Relaxed structures from a DFT study of Mo on W's site in free-standing monolayer 2H-WTe2

They can include metastable forms and reference structures, such as a clean host or a free molecule. Learned potentials proposed many of the starting structures, and made any amorphous part.

A slab (MoTe72W35, charge +2), relaxed in r2SCAN+rVV10:
108
Lattice="21.2283 0 0 -10.6142 18.3843 0 0 0 20" pbc="T T F"
Te -0.005 2.042 8.198
Te 3.536 2.042 8.2
Te 7.072 2.037 8.198
Te 10.608 2.043 8.198
Te 14.153 2.042 8.196
Te 17.689 2.037 8.201
Te -1.768 5.109 8.197
Te 1.766 5.104 8.196
Te 5.3 5.107 8.198
Te 8.844 5.106 8.197
Te 12.38 5.101 8.199
Te 15.916 5.107 8.198
Te -3.541 8.166 8.199
Te -0.005 8.172 8.199
Te 3.539 8.171 8.198
Te 7.073 8.166 8.198
Te 10.608 8.171 8.199
Te 14.152 8.17 8.196
Te -5.312 11.235 8.199
Te -1.768 11.235 8.196
Te 1.766 11.231 8.199
Te 5.301 11.235 8.199
Te 8.845 11.235 8.196
Te 12.381 11.23 8.197
Te -7.074 14.299 8.197
Te -3.54 14.293 8.198
Te -0.005 14.299 8.199
Te 3.538 14.299 8.197
Te 7.072 14.294 8.199
Te 10.609 14.301 8.201
Te -8.85 17.359 8.198
Te -5.312 17.362 8.196
Te -1.768 17.363 8.198
Te 1.766 17.358 8.199
Te 5.301 17.362 8.199
Te 8.847 17.364 8.195
Mo 0 0.001 10
W 10.616 0.002 10.001
W 14.144 0.003 10.001
W -1.772 3.067 10
W 1.763 3.06 10
W 5.309 3.066 10
W 8.836 3.065 10
W 12.382 3.054 10
W 15.922 3.066 10
W 0.004 6.13 10
W 3.528 6.13 10
W 7.073 6.12 10
W 10.615 6.129 10
W 14.145 6.131 10
W 17.689 6.12 10
W -5.306 9.193 10
W -1.777 9.196 10.001
W 1.768 9.185 10.001
W 5.31 9.194 10.001
W 8.836 9.196 10
W 12.383 9.185 10
W -3.538 12.248 10
W 7.075 12.247 10.001
W 0.001 12.257 10.001
W 3.53 12.259 10.001
W 10.616 12.257 10
W 14.144 12.258 10
W -8.845 15.316 9.999
W -5.303 15.323 10
W -1.777 15.322 10
W 1.768 15.311 10.001
W 5.307 15.321 10.001
W 8.835 15.329 10
W -7.084 18.38 10
W -3.541 18.375 10
W 7.079 18.371 10
Te -0.005 2.042 11.802
Te 3.535 2.041 11.799
Te 7.072 2.037 11.802
Te 10.608 2.043 11.803
Te 14.153 2.043 11.804
Te 17.69 2.037 11.799
Te -1.768 5.108 11.803
Te 1.766 5.103 11.805
Te 5.3 5.107 11.802
Te 8.845 5.106 11.803
Te 12.38 5.101 11.801
Te 15.916 5.107 11.803
Te -3.541 8.166 11.802
Te -0.005 8.172 11.803
Te 3.539 8.171 11.804
Te 7.074 8.166 11.803
Te 10.609 8.171 11.801
Te 14.152 8.171 11.804
Te -5.312 11.235 11.801
Te -1.769 11.235 11.805
Te 1.766 11.231 11.803
Te 5.302 11.235 11.803
Te 8.846 11.235 11.804
Te 12.381 11.231 11.803
Te -7.074 14.299 11.802
Te -3.54 14.294 11.803
Te -0.005 14.299 11.803
Te 3.538 14.299 11.805
Te 7.073 14.294 11.802
Te 10.609 14.301 11.799
Te -8.85 17.36 11.801
Te -5.312 17.362 11.804
Te -1.769 17.363 11.803
Te 1.766 17.358 11.802
Te 5.302 17.362 11.802
Te 8.848 17.365 11.805

A slab (MoTe72W35, charge +1, net moment 1 μB), relaxed in r2SCAN+rVV10:
108
Lattice="21.2283 0 0 -10.6142 18.3843 0 0 0 20" pbc="T T F"
Te 0.002 2.039 8.2
Te 3.536 2.041 8.201
Te 7.077 2.043 8.199
Te 10.616 2.04 8.2
Te 14.152 2.041 8.2
Te 17.694 2.042 8.201
Te -1.769 5.107 8.2
Te 1.771 5.109 8.2
Te 5.309 5.105 8.2
Te 8.845 5.106 8.199
Te 12.385 5.107 8.199
Te 15.924 5.104 8.2
Te -3.536 8.171 8.199
Te 0.003 8.17 8.199
Te 3.539 8.171 8.199
Te 7.079 8.172 8.2
Te 10.617 8.169 8.2
Te 14.152 8.17 8.2
Te -5.305 11.232 8.199
Te -1.769 11.233 8.199
Te 1.771 11.236 8.199
Te 5.31 11.233 8.2
Te 8.845 11.235 8.2
Te 12.385 11.236 8.2
Te -7.075 14.298 8.198
Te -3.536 14.299 8.198
Te 0.002 14.296 8.199
Te 3.537 14.298 8.199
Te 7.077 14.3 8.199
Te 10.616 14.3 8.203
Te -8.846 17.365 8.199
Te -5.305 17.36 8.2
Te -1.77 17.361 8.198
Te 1.77 17.363 8.199
Te 5.308 17.359 8.2
Te 8.846 17.364 8.2
W 7.078 0.002 9.999
W 14.155 -0.002 10
W 17.691 -0.001 10
W -1.761 3.064 10
W 1.765 3.067 10
W 5.306 3.06 10
W 8.848 3.064 10
W 12.383 3.066 10
W 15.922 3.06 10
W -3.538 6.131 10
W 0 6.126 10
W 3.543 6.129 10
W 7.077 6.13 10
W 10.614 6.125 10
W 14.157 6.127 10
W -5.307 9.188 10
W -1.765 9.191 10
W 1.77 9.195 10
W 5.307 9.189 10
W 8.85 9.192 10
W 12.384 9.195 10
W -7.071 12.256 10
W -3.537 12.258 9.999
W 0 12.252 9.999
W 3.542 12.255 10
W 7.076 12.259 10.001
W 10.614 12.253 10.001
W -8.841 15.327 10
W -5.307 15.315 9.999
W -1.765 15.319 9.999
W 1.768 15.322 10
W 5.306 15.316 10
W 8.845 15.323 10.001
Mo -10.614 18.381 10
W -7.076 18.381 10
W -0.001 18.38 10
Te 0.002 2.039 11.8
Te 3.536 2.041 11.799
Te 7.078 2.043 11.8
Te 10.616 2.04 11.799
Te 14.152 2.041 11.8
Te 17.694 2.043 11.799
Te -1.769 5.108 11.801
Te 1.771 5.11 11.801
Te 5.309 5.105 11.8
Te 8.845 5.106 11.801
Te 12.385 5.107 11.8
Te 15.924 5.104 11.8
Te -3.536 8.172 11.801
Te 0.003 8.17 11.8
Te 3.538 8.171 11.801
Te 7.079 8.172 11.801
Te 10.617 8.169 11.801
Te 14.152 8.17 11.8
Te -5.304 11.232 11.8
Te -1.769 11.234 11.8
Te 1.771 11.236 11.801
Te 5.309 11.233 11.801
Te 8.845 11.235 11.801
Te 12.386 11.236 11.801
Te -7.075 14.298 11.801
Te -3.536 14.299 11.8
Te 0.001 14.296 11.8
Te 3.537 14.298 11.801
Te 7.076 14.3 11.802
Te 10.616 14.3 11.798
Te -8.845 17.365 11.801
Te -5.305 17.36 11.799
Te -1.77 17.361 11.801
Te 1.77 17.363 11.801
Te 5.308 17.36 11.801
Te 8.846 17.364 11.801

A slab (MoTe72W35, charge +1, net moment 1 μB), relaxed in r2SCAN+rVV10:
108
Lattice="21.2283 0 0 -10.6142 18.3843 0 0 0 20" pbc="T T F"
Te 0 2.038 8.204
Te 3.538 2.041 8.203
Te 7.075 2.042 8.199
Te 10.612 2.045 8.198
Te 14.154 2.043 8.197
Te 17.692 2.038 8.203
Te -1.768 5.105 8.199
Te 1.768 5.104 8.2
Te 5.305 5.106 8.2
Te 8.847 5.109 8.197
Te 12.384 5.105 8.199
Te 15.92 5.106 8.198
Te -3.539 8.168 8.199
Te -0.003 8.169 8.198
Te 3.538 8.169 8.198
Te 7.075 8.169 8.197
Te 10.612 8.173 8.2
Te 14.152 8.171 8.197
Te -5.311 11.235 8.201
Te -1.771 11.234 8.196
Te 1.765 11.231 8.197
Te 5.302 11.234 8.197
Te 8.844 11.237 8.197
Te 12.382 11.234 8.198
Te -7.075 14.301 8.199
Te -3.539 14.297 8.198
Te -0.005 14.298 8.198
Te 3.535 14.298 8.195
Te 7.073 14.298 8.197
Te 10.612 14.3 8.202
Te -8.848 17.363 8.202
Te -5.308 17.363 8.201
Te -1.769 17.364 8.198
Te 1.766 17.361 8.197
Te 5.304 17.362 8.198
Te 8.849 17.365 8.199
W 3.535 -0.002 10.003
W 7.076 -0.002 10
W 10.615 0.002 9.998
W 14.147 0.001 9.998
W -1.769 3.064 10.001
W 1.767 3.061 10.003
W 5.309 3.063 10.001
W 8.842 3.068 9.999
W 12.384 3.059 9.998
W 15.922 3.065 9.999
W 0.003 6.129 10
W 3.534 6.129 10
W 7.076 6.125 9.999
W 10.617 6.13 9.998
W 14.152 6.131 9.999
W 17.69 6.123 9.999
W -5.307 9.191 9.999
W -1.772 9.195 9.998
W 1.767 9.187 9.998
W 5.309 9.192 9.998
W 8.839 9.196 9.998
W 12.385 9.191 9.999
W -3.537 12.253 9.999
W -0.001 12.255 9.998
W 3.531 12.257 9.997
W 7.072 12.253 9.997
W 10.615 12.254 9.999
W 14.146 12.259 10
W -8.844 15.32 10.002
W -5.303 15.32 10.001
W -1.775 15.323 9.999
W 1.766 15.316 9.997
W 5.304 15.319 9.996
W 8.839 15.327 9.999
Mo -10.613 18.381 10.005
W 7.079 18.374 10
Te -0.001 2.041 11.802
Te 3.539 2.042 11.801
Te 7.077 2.042 11.8
Te 10.613 2.044 11.799
Te 14.152 2.042 11.799
Te 17.69 2.038 11.798
Te -1.768 5.107 11.801
Te 1.768 5.107 11.802
Te 5.305 5.107 11.799
Te 8.847 5.109 11.8
Te 12.384 5.105 11.797
Te 15.919 5.106 11.8
Te -3.539 8.169 11.798
Te -0.003 8.171 11.799
Te 3.538 8.171 11.799
Te 7.075 8.169 11.799
Te 10.611 8.173 11.797
Te 14.152 8.171 11.801
Te -5.31 11.235 11.798
Te -1.77 11.234 11.8
Te 1.766 11.231 11.798
Te 5.302 11.235 11.797
Te 8.842 11.237 11.799
Te 12.381 11.233 11.801
Te -7.074 14.299 11.802
Te -3.537 14.296 11.801
Te -0.004 14.298 11.798
Te 3.535 14.298 11.799
Te 7.072 14.297 11.797
Te 10.61 14.299 11.797
Te -8.846 17.36 11.805
Te -5.306 17.362 11.801
Te -1.768 17.364 11.8
Te 1.767 17.36 11.798
Te 5.302 17.36 11.798
Te 8.845 17.362 11.805

A slab (MoTe72W35), relaxed in r2SCAN+rVV10:
108
Lattice="21.2283 0 0 -10.6142 18.3843 0 0 0 20" pbc="T T F"
Te 0 2.042 8.203
Te 3.536 2.042 8.203
Te 7.075 2.043 8.201
Te 10.614 2.043 8.202
Te 14.153 2.043 8.2
Te 17.692 2.042 8.202
Te -1.769 5.109 8.201
Te 1.768 5.109 8.202
Te 5.306 5.107 8.203
Te 8.845 5.106 8.201
Te 12.383 5.107 8.201
Te 15.922 5.107 8.202
Te -3.538 8.172 8.201
Te 0 8.173 8.202
Te 3.538 8.172 8.201
Te 7.077 8.171 8.202
Te 10.614 8.171 8.203
Te 14.152 8.171 8.201
Te -5.307 11.235 8.202
Te -1.769 11.235 8.201
Te 1.77 11.235 8.201
Te 5.308 11.235 8.202
Te 8.846 11.235 8.201
Te 12.383 11.235 8.202
Te -7.074 14.299 8.201
Te -3.537 14.298 8.2
Te 0 14.299 8.202
Te 3.538 14.298 8.2
Te 7.076 14.298 8.201
Te 10.615 14.301 8.204
Te -8.847 17.364 8.202
Te -5.306 17.362 8.203
Te -1.769 17.363 8.2
Te 1.769 17.362 8.2
Te 5.307 17.362 8.202
Te 8.847 17.364 8.201
Mo -0.001 0 10
W 7.078 0.001 10
W 10.614 -0.002 9.999
W 14.151 0.001 9.999
W -1.766 3.066 10
W 1.766 3.066 10.001
W 5.306 3.063 10.001
W 8.844 3.065 10
W 12.385 3.064 9.999
W 15.922 3.063 9.999
W -3.538 6.13 10
W 0 6.13 10.001
W 3.537 6.13 10.001
W 7.077 6.128 10.001
W 10.614 6.127 10
W 14.151 6.128 10
W -5.307 9.191 10
W -1.77 9.193 10
W 1.77 9.194 10
W 5.307 9.191 10.001
W 8.845 9.193 10.001
W 12.384 9.193 10
W -7.076 12.257 10
W -3.536 12.257 10
W 0 12.255 10
W 3.538 12.257 10
W 7.078 12.256 10
W 10.614 12.256 10
W -8.841 15.324 10
W -5.306 15.318 10
W -1.769 15.321 10
W 1.771 15.32 9.999
W 5.306 15.318 10
W 8.843 15.325 10
W -7.079 18.382 10
W 7.079 18.381 9.999
Te 0 2.042 11.798
Te 3.536 2.042 11.798
Te 7.076 2.042 11.799
Te 10.614 2.042 11.797
Te 14.153 2.042 11.799
Te 17.692 2.042 11.797
Te -1.769 5.109 11.8
Te 1.768 5.109 11.8
Te 5.306 5.107 11.798
Te 8.845 5.106 11.8
Te 12.383 5.106 11.799
Te 15.921 5.106 11.798
Te -3.538 8.172 11.8
Te 0 8.173 11.799
Te 3.538 8.172 11.8
Te 7.077 8.171 11.799
Te 10.614 8.17 11.798
Te 14.152 8.17 11.799
Te -5.306 11.235 11.798
Te -1.769 11.235 11.799
Te 1.769 11.236 11.799
Te 5.307 11.235 11.798
Te 8.846 11.235 11.8
Te 12.383 11.235 11.799
Te -7.074 14.299 11.8
Te -3.537 14.298 11.799
Te 0.001 14.299 11.797
Te 3.538 14.299 11.799
Te 7.075 14.299 11.799
Te 10.615 14.301 11.796
Te -8.847 17.364 11.799
Te -5.306 17.362 11.797
Te -1.768 17.362 11.799
Te 1.769 17.363 11.798
Te 5.306 17.362 11.797
Te 8.847 17.365 11.799

A slab (MoTe72W35), relaxed in HSE06:
108
Lattice="21.1208 0 0 -10.5604 18.2912 0 0 0 20" pbc="T T F"
Te 0 2.025 8.211
Te 3.518 2.031 8.206
Te 7.04 2.032 8.204
Te 10.56 2.032 8.205
Te 14.081 2.032 8.204
Te 17.603 2.032 8.206
Te -1.759 5.08 8.205
Te 1.758 5.08 8.204
Te 5.279 5.08 8.204
Te 8.801 5.081 8.202
Te 12.321 5.081 8.203
Te 15.842 5.081 8.206
Te -3.52 8.129 8.204
Te -0.001 8.13 8.204
Te 3.519 8.129 8.202
Te 7.04 8.129 8.202
Te 10.561 8.13 8.203
Te 14.081 8.129 8.203
Te -5.28 11.178 8.205
Te -1.761 11.178 8.204
Te 1.759 11.178 8.202
Te 5.279 11.178 8.202
Te 8.801 11.179 8.201
Te 12.321 11.179 8.203
Te -7.039 14.227 8.205
Te -3.52 14.227 8.205
Te -0.001 14.227 8.205
Te 3.519 14.227 8.202
Te 7.039 14.228 8.202
Te 10.561 14.23 8.206
Te -8.805 17.278 8.209
Te -5.281 17.275 8.208
Te -1.76 17.275 8.204
Te 1.76 17.275 8.204
Te 5.28 17.275 8.205
Te 8.806 17.279 8.208
W 7.042 0.001 10.002
W 10.56 -0.001 10.001
W 14.08 0.001 10.001
W -1.757 3.048 10.003
W 1.758 3.048 10.002
W 5.279 3.047 10.001
W 8.799 3.05 10
W 12.322 3.049 10
W 15.841 3.048 10.001
W -3.519 6.098 10.001
W 0 6.098 10.001
W 3.519 6.098 10
W 7.041 6.097 9.998
W 10.56 6.097 9.999
W 14.081 6.097 10
W -5.28 9.145 10.001
W -1.76 9.146 10
W 1.76 9.146 9.999
W 5.28 9.145 9.998
W 8.8 9.147 9.998
W 12.321 9.147 9.999
W -7.041 12.195 10.001
W -3.519 12.195 10.001
W 0 12.193 10
W 3.519 12.195 9.998
W 7.041 12.194 9.998
W 10.56 12.195 9.999
W -8.797 15.247 10.002
W -5.279 15.241 10.002
W -1.761 15.243 10.001
W 1.761 15.243 10
W 5.278 15.241 9.999
W 8.798 15.248 10
Mo -10.561 18.289 10.003
W -7.044 18.289 10.003
W 7.044 18.289 10.002
Te 0.001 2.025 11.793
Te 3.519 2.032 11.798
Te 7.04 2.033 11.797
Te 10.56 2.033 11.795
Te 14.08 2.032 11.797
Te 17.602 2.031 11.797
Te -1.759 5.082 11.798
Te 1.76 5.082 11.797
Te 5.28 5.082 11.795
Te 8.8 5.082 11.796
Te 12.32 5.082 11.796
Te 15.841 5.081 11.797
Te -3.52 8.13 11.797
Te 0.001 8.131 11.796
Te 3.52 8.13 11.795
Te 7.04 8.13 11.794
Te 10.56 8.13 11.794
Te 14.08 8.13 11.796
Te -5.28 11.178 11.796
Te -1.76 11.178 11.797
Te 1.76 11.178 11.795
Te 5.28 11.178 11.793
Te 8.799 11.178 11.795
Te 12.32 11.179 11.796
Te -7.039 14.226 11.799
Te -3.519 14.226 11.798
Te 0 14.226 11.796
Te 3.52 14.225 11.796
Te 7.039 14.226 11.795
Te 10.559 14.228 11.794
Te -8.805 17.277 11.797
Te -5.279 17.274 11.797
Te -1.759 17.275 11.798
Te 1.76 17.275 11.797
Te 5.28 17.273 11.796
Te 8.804 17.277 11.796

A slab (MoTe72W35, charge -1, net moment 1 μB), relaxed in r2SCAN+rVV10:
108
Lattice="21.2283 0 0 -10.6142 18.3843 0 0 0 20" pbc="T T F"
Te -0.001 2.042 8.209
Te 3.537 2.042 8.2
Te 7.076 2.043 8.206
Te 10.614 2.043 8.204
Te 14.152 2.042 8.204
Te 17.69 2.042 8.202
Te -1.768 5.108 8.204
Te 1.768 5.108 8.207
Te 5.307 5.106 8.206
Te 8.845 5.106 8.203
Te 12.383 5.106 8.205
Te 15.921 5.106 8.206
Te -3.538 8.171 8.206
Te 0 8.173 8.203
Te 3.537 8.171 8.203
Te 7.076 8.17 8.204
Te 10.614 8.17 8.205
Te 14.152 8.17 8.202
Te -5.306 11.234 8.206
Te -1.769 11.235 8.203
Te 1.768 11.235 8.205
Te 5.306 11.234 8.206
Te 8.845 11.235 8.204
Te 12.383 11.235 8.206
Te -7.075 14.298 8.204
Te -3.536 14.297 8.203
Te 0 14.298 8.205
Te 3.536 14.297 8.201
Te 7.074 14.298 8.206
Te 10.614 14.299 8.202
Te -8.845 17.362 8.209
Te -5.306 17.361 8.207
Te -1.768 17.362 8.204
Te 1.768 17.362 8.206
Te 5.306 17.361 8.206
Te 8.845 17.363 8.206
W 3.54 0.004 10
W 7.079 -0.001 10
W 10.613 0.001 10
W 14.151 0 10
W 17.689 0.003 10
W 1.774 3.063 10
W 5.301 3.06 10
W 8.846 3.065 10
W 12.383 3.063 10
W 15.924 3.061 10
W 19.454 3.065 10
W -3.537 6.128 10
W -0.002 6.133 10
W 3.538 6.131 10
W 7.078 6.128 10
W 10.613 6.127 10
W 14.151 6.131 10
W -1.767 9.194 10
W 1.768 9.191 10
W 5.307 9.19 10
W 8.844 9.192 10
W 12.385 9.19 10
W 15.918 9.19 10
W -7.075 12.257 10
W -3.535 12.257 10
W -0.002 12.255 10
W 3.536 12.259 10
W 7.076 12.254 10
W 10.613 12.26 10
W -5.303 15.316 10
W -1.77 15.319 10
W 1.771 15.317 10
W 5.3 15.316 10
W 8.847 15.317 10
W 12.382 15.315 10
Mo 10.612 18.382 10
Te -0.001 2.042 11.791
Te 3.537 2.042 11.8
Te 7.076 2.043 11.794
Te 10.614 2.043 11.796
Te 14.152 2.042 11.796
Te 17.69 2.042 11.798
Te -1.768 5.108 11.796
Te 1.768 5.108 11.794
Te 5.307 5.106 11.794
Te 8.845 5.106 11.797
Te 12.383 5.106 11.795
Te 15.921 5.106 11.794
Te -3.538 8.171 11.794
Te 0 8.173 11.797
Te 3.538 8.171 11.797
Te 7.076 8.17 11.796
Te 10.614 8.171 11.795
Te 14.152 8.171 11.798
Te -5.306 11.234 11.794
Te -1.769 11.235 11.797
Te 1.768 11.235 11.795
Te 5.306 11.234 11.794
Te 8.845 11.235 11.796
Te 12.383 11.235 11.794
Te -7.075 14.298 11.796
Te -3.536 14.297 11.798
Te 0 14.298 11.795
Te 3.536 14.297 11.799
Te 7.074 14.298 11.793
Te 10.614 14.299 11.798
Te -8.845 17.362 11.791
Te -5.306 17.361 11.794
Te -1.768 17.362 11.797
Te 1.768 17.362 11.794
Te 5.306 17.361 11.794
Te 8.845 17.363 11.793

A slab (MoTe72W35, charge -2), relaxed in r2SCAN+rVV10:
108
Lattice="21.2283 0 0 -10.6142 18.3843 0 0 0 20" pbc="T T F"
Te -0.004 2.047 8.211
Te 3.533 2.046 8.2
Te 7.072 2.048 8.209
Te 10.609 2.047 8.202
Te 14.148 2.047 8.21
Te 17.687 2.046 8.201
Te -1.772 5.111 8.211
Te 1.763 5.111 8.211
Te 5.303 5.11 8.211
Te 8.84 5.11 8.21
Te 12.379 5.11 8.211
Te 15.916 5.109 8.21
Te -3.542 8.175 8.21
Te -0.005 8.177 8.199
Te 3.533 8.176 8.21
Te 7.072 8.174 8.202
Te 10.61 8.175 8.209
Te 14.148 8.174 8.202
Te -5.31 11.238 8.211
Te -1.774 11.238 8.209
Te 1.764 11.238 8.21
Te 5.301 11.238 8.21
Te 8.842 11.239 8.211
Te 12.378 11.238 8.209
Te -7.079 14.304 8.211
Te -3.54 14.302 8.199
Te -0.005 14.303 8.209
Te 3.532 14.302 8.2
Te 7.071 14.304 8.21
Te 10.61 14.304 8.201
Te -8.85 17.367 8.211
Te -5.312 17.365 8.212
Te -1.773 17.365 8.211
Te 1.763 17.366 8.211
Te 5.303 17.365 8.211
Te 8.842 17.367 8.213
Mo -0.002 0.005 10
W 3.533 0.013 10
W 7.072 0.006 10
W 10.61 0.012 10
W 14.148 0.004 10
W 17.685 0.012 10
W 1.772 3.063 10
W 5.295 3.061 10
W 8.847 3.064 10
W 12.372 3.064 10.001
W 15.926 3.062 10
W 19.448 3.064 10
W -3.542 6.132 10
W -0.004 6.145 10
W 3.533 6.133 10
W 7.073 6.139 10
W 10.609 6.133 10
W 14.148 6.139 10
W -1.766 9.193 10
W 1.757 9.192 10
W 5.309 9.192 10
W 8.835 9.19 10
W 12.384 9.192 10
W 15.91 9.192 10
W -3.54 12.269 10
W -0.006 12.261 10
W 3.532 12.268 10
W 7.071 12.261 10
W 10.611 12.271 10
W 14.147 12.26 10
W -5.299 15.316 10
W -1.78 15.317 10
W 1.77 15.318 10
W 5.292 15.317 10
W 8.848 15.319 10
W 12.372 15.32 10
Te -0.004 2.046 11.789
Te 3.533 2.046 11.8
Te 7.072 2.047 11.791
Te 10.609 2.047 11.799
Te 14.148 2.047 11.791
Te 17.687 2.046 11.8
Te -1.772 5.111 11.789
Te 1.763 5.111 11.789
Te 5.303 5.11 11.789
Te 8.84 5.11 11.791
Te 12.379 5.11 11.79
Te 15.916 5.11 11.79
Te -3.542 8.175 11.79
Te -0.005 8.177 11.801
Te 3.533 8.176 11.791
Te 7.072 8.175 11.799
Te 10.61 8.175 11.792
Te 14.148 8.175 11.798
Te -5.31 11.239 11.789
Te -1.774 11.238 11.791
Te 1.764 11.238 11.79
Te 5.301 11.238 11.79
Te 8.842 11.239 11.789
Te 12.378 11.239 11.791
Te -7.079 14.304 11.789
Te -3.541 14.301 11.801
Te -0.005 14.303 11.792
Te 3.532 14.302 11.8
Te 7.071 14.304 11.79
Te 10.611 14.304 11.799
Te -8.85 17.366 11.79
Te -5.312 17.365 11.788
Te -1.773 17.365 11.789
Te 1.763 17.366 11.79
Te 5.303 17.364 11.79
Te 8.842 17.367 11.787

A slab (MoTe72W35, charge -2, net moment 2 μB), relaxed in r2SCAN+rVV10:
108
Lattice="21.2283 0 0 -10.6142 18.3843 0 0 0 20" pbc="T T F"
Te -0.006 2.048 8.214
Te 3.532 2.047 8.199
Te 7.071 2.049 8.211
Te 10.609 2.049 8.202
Te 14.148 2.049 8.21
Te 17.685 2.048 8.199
Te -1.773 5.114 8.211
Te 1.763 5.113 8.21
Te 5.302 5.112 8.21
Te 8.84 5.112 8.209
Te 12.379 5.112 8.21
Te 15.916 5.112 8.209
Te -3.542 8.178 8.209
Te -0.005 8.179 8.199
Te 3.533 8.178 8.209
Te 7.071 8.177 8.202
Te 10.609 8.177 8.209
Te 14.147 8.177 8.202
Te -5.31 11.24 8.209
Te -1.774 11.24 8.208
Te 1.765 11.241 8.21
Te 5.301 11.24 8.209
Te 8.841 11.241 8.21
Te 12.378 11.241 8.21
Te -7.078 14.305 8.21
Te -3.54 14.303 8.201
Te -0.004 14.305 8.209
Te 3.531 14.304 8.2
Te 7.07 14.306 8.211
Te 10.61 14.306 8.199
Te -8.848 17.367 8.211
Te -5.311 17.367 8.21
Te -1.772 17.368 8.209
Te 1.763 17.368 8.209
Te 5.301 17.367 8.21
Te 8.84 17.37 8.213
Mo -0.001 0.003 10
W 3.536 0.014 10
W 7.073 0.004 10
W 10.609 0.013 10
W 14.146 0.005 10
W 17.682 0.017 10
W 1.774 3.067 10
W 5.292 3.065 10
W 8.847 3.068 10
W 12.372 3.067 10
W 15.926 3.065 10
W 19.443 3.067 10
W -3.544 6.136 10
W -0.004 6.147 10
W 3.532 6.135 10
W 7.072 6.141 10
W 10.608 6.134 10
W 14.147 6.141 10
W -1.766 9.196 10
W 1.757 9.194 10
W 5.308 9.195 10
W 8.835 9.194 10
W 12.384 9.194 10
W 15.911 9.194 10
W -7.079 12.261 10
W -3.541 12.269 10
W -0.006 12.263 10
W 3.533 12.271 10
W 7.07 12.262 10
W 10.609 12.274 10
W -5.301 15.32 10
W -1.779 15.321 10
W 1.77 15.321 10
W 5.291 15.32 10
W 8.849 15.32 10
W 12.372 15.319 10
Te -0.006 2.048 11.786
Te 3.532 2.047 11.8
Te 7.071 2.049 11.789
Te 10.609 2.049 11.798
Te 14.148 2.049 11.79
Te 17.685 2.048 11.801
Te -1.772 5.114 11.789
Te 1.762 5.114 11.789
Te 5.302 5.112 11.789
Te 8.84 5.112 11.791
Te 12.379 5.113 11.79
Te 15.916 5.112 11.79
Te -3.542 8.178 11.79
Te -0.005 8.179 11.8
Te 3.533 8.178 11.79
Te 7.071 8.177 11.798
Te 10.609 8.177 11.791
Te 14.148 8.177 11.798
Te -5.31 11.24 11.79
Te -1.774 11.24 11.791
Te 1.764 11.241 11.79
Te 5.301 11.241 11.791
Te 8.841 11.241 11.789
Te 12.378 11.241 11.789
Te -7.078 14.305 11.79
Te -3.541 14.303 11.799
Te -0.005 14.305 11.791
Te 3.531 14.304 11.8
Te 7.07 14.306 11.789
Te 10.61 14.306 11.801
Te -8.848 17.367 11.788
Te -5.311 17.366 11.79
Te -1.772 17.368 11.791
Te 1.763 17.368 11.791
Te 5.301 17.367 11.79
Te 8.84 17.37 11.786

A slab (MoTe72W35, charge -2, net moment 2 μB), relaxed in r2SCAN+rVV10:
108
Lattice="21.2283 0 0 -10.6142 18.3843 0 0 0 20" pbc="T T F"
Te 0.001 2.041 8.213
Te 3.539 2.041 8.202
Te 7.076 2.042 8.211
Te 10.615 2.042 8.205
Te 14.153 2.042 8.212
Te 17.692 2.041 8.201
Te -1.767 5.107 8.21
Te 1.769 5.107 8.21
Te 5.308 5.105 8.209
Te 8.845 5.106 8.209
Te 12.384 5.106 8.207
Te 15.922 5.105 8.21
Te -3.537 8.17 8.21
Te 0.001 8.171 8.202
Te 3.539 8.17 8.211
Te 7.077 8.169 8.204
Te 10.615 8.17 8.21
Te 14.153 8.169 8.204
Te -5.305 11.233 8.208
Te -1.768 11.234 8.209
Te 1.77 11.234 8.208
Te 5.307 11.233 8.209
Te 8.847 11.234 8.209
Te 12.383 11.234 8.209
Te -7.073 14.298 8.212
Te -3.535 14.296 8.202
Te 0.001 14.298 8.21
Te 3.537 14.297 8.203
Te 7.075 14.298 8.21
Te 10.615 14.298 8.2
Te -8.844 17.361 8.212
Te -5.305 17.36 8.21
Te -1.767 17.361 8.209
Te 1.769 17.362 8.208
Te 5.307 17.361 8.209
Te 8.846 17.362 8.213
W 3.542 0.006 10
W 10.615 0.003 10
W 17.687 0.007 10
W 1.778 3.062 10
W 5.3 3.06 10
W 8.85 3.061 10
W 12.379 3.064 10
W 15.932 3.059 10
W 19.451 3.061 10
W -3.537 6.127 10
W 0.001 6.136 10
W 3.539 6.126 10
W 7.076 6.131 10
W 10.616 6.125 10
W 14.151 6.13 10
W -1.762 9.189 10
W 1.763 9.191 10
W 5.314 9.189 10
W 8.841 9.189 10
W 12.388 9.189 10
W 15.917 9.19 10
W -7.074 12.252 10
W -3.536 12.26 10
W 0.002 12.253 10
W 3.537 12.26 10
W 7.077 12.254 10
W 10.615 12.264 10
W -5.296 15.315 10
W -1.774 15.316 10
W 1.775 15.318 10
W 5.3 15.316 10
W 8.853 15.313 10
W 12.376 15.314 10
Mo -10.612 18.381 10
W -3.536 18.381 10
W 3.538 18.38 10
Te 0.001 2.041 11.787
Te 3.539 2.041 11.799
Te 7.076 2.042 11.79
Te 10.615 2.042 11.796
Te 14.154 2.042 11.789
Te 17.692 2.041 11.799
Te -1.767 5.107 11.791
Te 1.769 5.107 11.791
Te 5.308 5.105 11.792
Te 8.845 5.106 11.791
Te 12.384 5.106 11.794
Te 15.922 5.105 11.791
Te -3.537 8.17 11.791
Te 0.001 8.171 11.798
Te 3.539 8.17 11.79
Te 7.077 8.169 11.797
Te 10.614 8.17 11.79
Te 14.153 8.169 11.796
Te -5.305 11.233 11.792
Te -1.768 11.234 11.792
Te 1.77 11.234 11.793
Te 5.307 11.234 11.791
Te 8.847 11.234 11.791
Te 12.383 11.234 11.791
Te -7.074 14.298 11.789
Te -3.535 14.296 11.799
Te 0.001 14.298 11.79
Te 3.537 14.297 11.797
Te 7.075 14.298 11.79
Te 10.615 14.298 11.8
Te -8.844 17.361 11.788
Te -5.305 17.36 11.791
Te -1.767 17.361 11.792
Te 1.769 17.361 11.793
Te 5.307 17.361 11.791
Te 8.846 17.362 11.787
